Relaxed surfaces of TiO2 (Fd-3m)

Miller indices refer to the conventional cell with roughly a = 8.4 Å. A slab's termination, or an adsorbate's site, needn't be the most stable one. Unless it was free, the lattice is the bulk crystal's, which may come from another functional.

A (110) slab (32 O and 16 Ti atoms), relaxed in r2SCAN with the first 18 atoms held:
48
Lattice="5.9103 0 0 0 8.3584 0 0 0 26.5206" pbc="T T F"
O 4.433 4.047 11.596
O 1.478 4.311 11.596
Ti 4.433 2.09 11.783
Ti 1.478 6.269 11.783
O 4.433 0.132 11.969
O 1.478 8.226 11.969
Ti 0 0 13.26
Ti 2.955 0 13.26
O 3.142 1.958 13.26
O 5.724 1.958 13.26
O 0.187 6.401 13.26
O 2.768 6.401 13.26
O 4.433 0.132 14.551
O 1.478 8.226 14.551
Ti 4.433 2.09 14.738
Ti 1.478 6.269 14.738
O 4.433 4.047 14.925
O 1.478 4.311 14.925
O 1.398 7.147 7.263
O 5.738 1.484 7.714
O 2.971 1.556 7.668
Ti 1.417 0.569 7.819
Ti 4.349 2.157 8.671
O 4.417 4.018 8.921
Ti 1.46 6.425 8.948
O 1.481 4.362 8.986
O 1.491 8.236 9.425
Ti 0.141 4.076 10.243
O 5.706 2.225 10.314
O 3.147 2.255 10.322
O 0.155 6.109 10.294
O 2.804 6.141 10.31
Ti 3.054 4.186 10.354
O 3.159 2.225 16.206
O 5.718 2.255 16.198
Ti 5.812 4.186 16.167
O 0.152 6.141 16.211
O 2.8 6.109 16.227
Ti 2.814 4.076 16.278
O 1.464 8.236 17.096
O 1.474 4.362 17.535
O 4.448 4.018 17.599
Ti 1.495 6.425 17.572
Ti 4.516 2.157 17.85
Ti 1.538 0.569 18.702
O 3.127 1.484 18.806
O 5.895 1.556 18.853
O 1.557 7.147 19.257

A (110) slab (32 O and 16 Ti atoms), relaxed in r2SCAN with the first 24 atoms held:
48
Lattice="5.9103 0 0 0 8.3584 0 0 0 25.2297" pbc="T T F"
O 4.433 0.132 10.305
O 1.478 8.226 10.305
Ti 4.433 2.09 10.492
Ti 1.478 6.269 10.492
O 4.433 4.047 10.679
O 1.478 4.311 10.679
O 3.142 2.222 11.969
O 5.724 2.222 11.969
Ti 0 4.179 11.969
Ti 2.955 4.179 11.969
O 0.187 6.137 11.969
O 2.768 6.137 11.969
O 4.433 4.047 13.26
O 1.478 4.311 13.26
Ti 4.433 2.09 13.447
Ti 1.478 6.269 13.447
O 4.433 0.132 13.634
O 1.478 8.226 13.634
Ti 0 0 14.925
Ti 2.955 0 14.925
O 3.142 1.958 14.925
O 5.724 1.958 14.925
O 0.187 6.401 14.925
O 2.768 6.401 14.925
O 4.433 3.134 6.346
O 1.478 5.224 6.346
Ti 4.433 2.083 7.568
Ti 1.478 6.276 7.568
O 4.433 0.096 7.702
O 1.478 8.262 7.702
Ti 0 0 9.018
Ti 2.955 0 9.018
O 3.123 1.973 9.021
O 5.742 1.973 9.021
O 0.168 6.386 9.021
O 2.787 6.386 9.021
O 4.433 3.976 15.93
O 1.478 4.382 15.93
O 4.433 0.058 16.269
O 1.478 8.3 16.269
Ti 4.433 1.901 16.562
Ti 1.478 6.457 16.562
Ti 0 4.179 16.939
Ti 2.955 4.179 16.939
O 3.084 2.551 17.673
O 5.782 2.551 17.673
O 0.128 5.808 17.673
O 2.827 5.808 17.673
